Relaxed structures: Cs3SO4F

In Cs3SO4F, every F atom was replaced by H, Cl or Br. Each began in the structure of Cs3SO4F, and the atoms and the lattice relaxed within its symmetry.

Cs3SO4F (P-43m), relaxed in PBEsol+D3 (GPAW):
{"group": "P-43m", "cell": {"a": 5.844}, "sites": [["Cs", "3c", 0, 0.5, 0.5], ["F", "1b", 0.5, 0.5, 0.5], ["O", "4e", 0.1478, 0.1478, 0.1478], ["S", "1a", 0, 0, 0]]}

Cs3SO4F (P-43m), relaxed in r2SCAN+rVV10 (VASP):
{"group": "P-43m", "cell": {"a": 5.877}, "sites": [["Cs", "3c", 0, 0.5, 0.5], ["F", "1b", 0.5, 0.5, 0.5], ["O", "4e", 0.1457, 0.1457, 0.1457], ["S", "1a", 0, 0, 0]]}

Cs3SO4H (P-43m), relaxed in PBEsol (VASP):
{"group": "P-43m", "cell": {"a": 5.924}, "sites": [["Cs", "3c", 0, 0.5, 0.5], ["H", "1b", 0.5, 0.5, 0.5], ["O", "4e", 0.1457, 0.1457, 0.1457], ["S", "1a", 0, 0, 0]]}

Cs3SO4H (P-43m), relaxed in r2SCAN (VASP):
{"group": "P-43m", "cell": {"a": 5.978}, "sites": [["Cs", "3c", 0, 0.5, 0.5], ["H", "1b", 0.5, 0.5, 0.5], ["O", "4e", 0.1435, 0.1435, 0.1435], ["S", "1a", 0, 0, 0]]}

Cs3SO4H (P-43m), relaxed in r2SCAN+rVV10 (VASP):
{"group": "P-43m", "cell": {"a": 5.917}, "sites": [["Cs", "3c", 0, 0.5, 0.5], ["H", "1b", 0.5, 0.5, 0.5], ["O", "4e", 0.1449, 0.1449, 0.1449], ["S", "1a", 0, 0, 0]]}

Cs3SO4Cl (P-43m), unstable to distortion according to a learned potential, relaxed in PBEsol (VASP):
{"group": "P-43m", "cell": {"a": 6.27}, "sites": [["Cl", "1b", 0.5, 0.5, 0.5], ["Cs", "3c", 0, 0.5, 0.5], ["O", "4e", 0.1383, 0.1383, 0.1383], ["S", "1a", 0, 0, 0]]}

Cs3SO4Cl (P-43m), unstable to distortion according to a learned potential, relaxed in r2SCAN (VASP):
{"group": "P-43m", "cell": {"a": 6.333}, "sites": [["Cl", "1b", 0.5, 0.5, 0.5], ["Cs", "3c", 0, 0.5, 0.5], ["O", "4e", 0.136, 0.136, 0.136], ["S", "1a", 0, 0, 0]]}

Cs3SO4Cl (P-43m), unstable to distortion according to a learned potential, relaxed in r2SCAN+rVV10 (VASP):
{"group": "P-43m", "cell": {"a": 6.266}, "sites": [["Cl", "1b", 0.5, 0.5, 0.5], ["Cs", "3c", 0, 0.5, 0.5], ["O", "4e", 0.1375, 0.1375, 0.1375], ["S", "1a", 0, 0, 0]]}

Cs3SO4Br (P-43m), unstable to distortion according to a learned potential, relaxed in PBEsol (VASP):
{"group": "P-43m", "cell": {"a": 6.451}, "sites": [["Br", "1b", 0.5, 0.5, 0.5], ["Cs", "3c", 0, 0.5, 0.5], ["O", "4e", 0.1345, 0.1345, 0.1345], ["S", "1a", 0, 0, 0]]}

Cs3SO4Br (P-43m), unstable to distortion according to a learned potential, relaxed in r2SCAN (VASP):
{"group": "P-43m", "cell": {"a": 6.521}, "sites": [["Br", "1b", 0.5, 0.5, 0.5], ["Cs", "3c", 0, 0.5, 0.5], ["O", "4e", 0.1323, 0.1323, 0.1323], ["S", "1a", 0, 0, 0]]}

Cs3SO4Br (P-43m), unstable to distortion according to a learned potential, relaxed in PBEsol+D3 (GPAW):
{"group": "P-43m", "cell": {"a": 6.382}, "sites": [["Br", "1b", 0.5, 0.5, 0.5], ["Cs", "3c", 0, 0.5, 0.5], ["O", "4e", 0.1363, 0.1363, 0.1363], ["S", "1a", 0, 0, 0]]}

Cs3SO4Br (P-43m), unstable to distortion according to a learned potential, relaxed in r2SCAN+rVV10 (VASP):
{"group": "P-43m", "cell": {"a": 6.449}, "sites": [["Br", "1b", 0.5, 0.5, 0.5], ["Cs", "3c", 0, 0.5, 0.5], ["O", "4e", 0.1338, 0.1338, 0.1338], ["S", "1a", 0, 0, 0]]}

Cs3SO4H (P-43m), held on the lattice of Cs3SO4F, relaxed in HSE06 (VASP):
{"group": "P-43m", "cell": {"a": 5.965}, "sites": [["Cs", "3c", 0, 0.5, 0.5], ["H", "1b", 0.5, 0.5, 0.5], ["O", "4e", 0.1428, 0.1428, 0.1428], ["S", "1a", 0, 0, 0]]}

Cs3SO4H (P-43m), held on the lattice of Cs3SO4F, relaxed in PBEsol (VASP):
{"group": "P-43m", "cell": {"a": 5.887}, "sites": [["Cs", "3c", 0, 0.5, 0.5], ["H", "1b", 0.5, 0.5, 0.5], ["O", "4e", 0.1465, 0.1465, 0.1465], ["S", "1a", 0, 0, 0]]}

Cs3SO4H (P-43m), held on the lattice of Cs3SO4F, relaxed in r2SCAN (VASP):
{"group": "P-43m", "cell": {"a": 5.932}, "sites": [["Cs", "3c", 0, 0.5, 0.5], ["H", "1b", 0.5, 0.5, 0.5], ["O", "4e", 0.1444, 0.1444, 0.1444], ["S", "1a", 0, 0, 0]]}

Cs3SO4H (P-43m), held on the lattice of Cs3SO4F, relaxed in r2SCAN+rVV10 (VASP):
{"group": "P-43m", "cell": {"a": 5.877}, "sites": [["Cs", "3c", 0, 0.5, 0.5], ["H", "1b", 0.5, 0.5, 0.5], ["O", "4e", 0.1458, 0.1458, 0.1458], ["S", "1a", 0, 0, 0]]}
